Relaxed point defects in Zr4N (Cmce)

Each is one defect in a periodic cell, named by the atoms that it adds and removes. Nearby atoms may have rearranged, and its site needn't be the most stable one. Unless it was free, the lattice is the bulk crystal's, which may come from another functional.

One interstitial N atom (N17Zr64), relaxed in r2SCAN with the lattice free:
81
Lattice="6.4742 -0.0126 -10.4948 0.0065 -0.0071 20.9936 0.0248 -11.4706 -10.4929" pbc="T T T"
Zr 4.878 -10.658 -14.437
Zr 6.471 -7.661 -14.336
N 6.473 -5.751 -13.129
Zr 3.263 -9.58 -11.914
Zr 6.479 -3.851 -11.909
Zr 4.856 -6.583 -11.814
Zr 3.214 -7.659 -9.295
Zr 6.455 -1.931 -9.287
Zr 4.854 -10.662 -9.202
Zr 1.63 -10.647 -9.182
Zr 4.849 -4.912 -9.183
N 6.485 -5.779 -7.875
Zr 3.268 -9.578 -6.658
Zr 6.481 -3.864 -6.656
Zr 1.63 -6.581 -6.574
Zr 4.86 -0.858 -6.575
Zr 0.046 -9.569 -6.461
Zr 4.868 -6.589 -6.533
Zr 3.254 -3.839 -6.471
N 3.235 -5.748 -5.251
N 6.471 -0.022 -5.256
Zr 3.232 -7.664 -4.036
Zr 1.612 -4.908 -3.955
Zr 6.468 -1.933 -4.039
Zr 1.639 -10.652 -3.928
Zr 4.872 -10.653 -3.949
Zr 6.474 -7.663 -3.858
Zr 4.847 -4.917 -3.925
Zr 3.23 -1.919 -3.849
N 6.474 -5.758 -2.63
N 3.236 -0.019 -2.629
Zr 3.266 -9.584 -1.399
Zr 1.627 -6.578 -1.33
Zr 4.868 -6.595 -1.308
Zr 4.862 -0.852 -1.323
Zr 1.623 -0.849 -1.309
Zr 0.023 -9.569 -1.228
Zr 3.25 -3.84 -1.225
N 0.039 -11.463 0.002
N 3.248 -5.748 -0.009
Zr 3.178 -7.666 1.212
Zr 6.457 -1.922 1.209
Zr 4.872 -10.658 1.276
Zr 1.616 -4.894 1.291
Zr 4.85 -4.914 1.317
Zr 1.616 -10.546 1.37
Zr 0.021 -7.657 1.408
Zr 6.473 -7.67 1.401
Zr 3.234 -1.927 1.401
N 3.256 -11.469 2.618
N 1.633 -8.617 2.619
N 6.484 -5.76 2.617
N 3.231 -0.017 2.618
Zr 3.245 -9.578 3.829
Zr 6.481 -3.85 3.835
Zr 1.65 -6.689 3.868
Zr 4.886 -6.586 3.945
Zr 1.624 -0.853 3.938
Zr 4.866 -0.863 3.919
Zr 0.088 -9.569 4.025
Zr 3.258 -3.855 4.027
N 3.227 -5.772 5.236
N 6.468 -0.029 5.245
Zr 3.243 -7.666 6.466
Zr 1.613 -4.925 6.533
Zr 6.465 -1.937 6.46
Zr 1.639 -10.657 6.568
Zr 4.854 -4.925 6.559
Zr 3.222 -1.929 6.651
N 3.241 -0.019 7.866
Zr 0.02 -3.835 9.079
Zr 1.627 -6.583 9.166
Zr 4.868 -0.86 9.161
Zr 1.628 -0.839 9.198
Zr 0.034 -9.571 9.274
Zr 3.247 -3.844 9.275
N 3.244 -5.755 10.492
Zr 1.617 -4.911 11.792
Zr 3.234 -1.913 11.891
Zr 1.625 -0.87 14.44
N 0.006 -0.017 20.982
